Relaxed structures from a DFT study of a free-standing 0.44 nm diameter [111] nanowire of IrAl (Pm-3m); 6 atoms per repeat

They can include metastable forms, forms that only their symmetry keeps from distorting, and reference structures, such as a clean host or a free molecule. Many lattices were held, and may come from another functional.

A wire (3 Al and 3 Ir atoms), relaxed in PBEsol:
6
Lattice="5.1857 0 0 0 13.8 0 0 -6.9 11.9512" pbc="T F F"
Al 2.593 3.45 4.514
Ir 0 3.45 4.808
Ir 1.728 2.439 6.559
Ir 3.457 4.461 6.559
Al 4.321 2.184 6.706
Al 0.864 4.716 6.706

A wire (3 Al and 3 Ir atoms), relaxed in r2SCAN:
6
Lattice="5.1857 0 0 0 13.8 0 0 -6.9 11.9512" pbc="T F F"
Al 2.593 3.45 4.547
Ir 0 3.45 4.781
Ir 1.728 2.415 6.573
Ir 3.458 4.485 6.573
Al 4.32 2.212 6.69
Al 0.865 4.687 6.69

A wire (3 Al and 3 Ir atoms, net moment 1.1 μB), relaxed in r2SCAN:
6
Lattice="5.1857 0 0 0 13.8 0 0 -6.9 11.9512" pbc="T F F"
Al 2.593 3.45 4.547
Ir 0 3.45 4.781
Ir 1.728 2.415 6.573
Ir 3.458 4.485 6.573
Al 4.32 2.212 6.69
Al 0.865 4.687 6.69
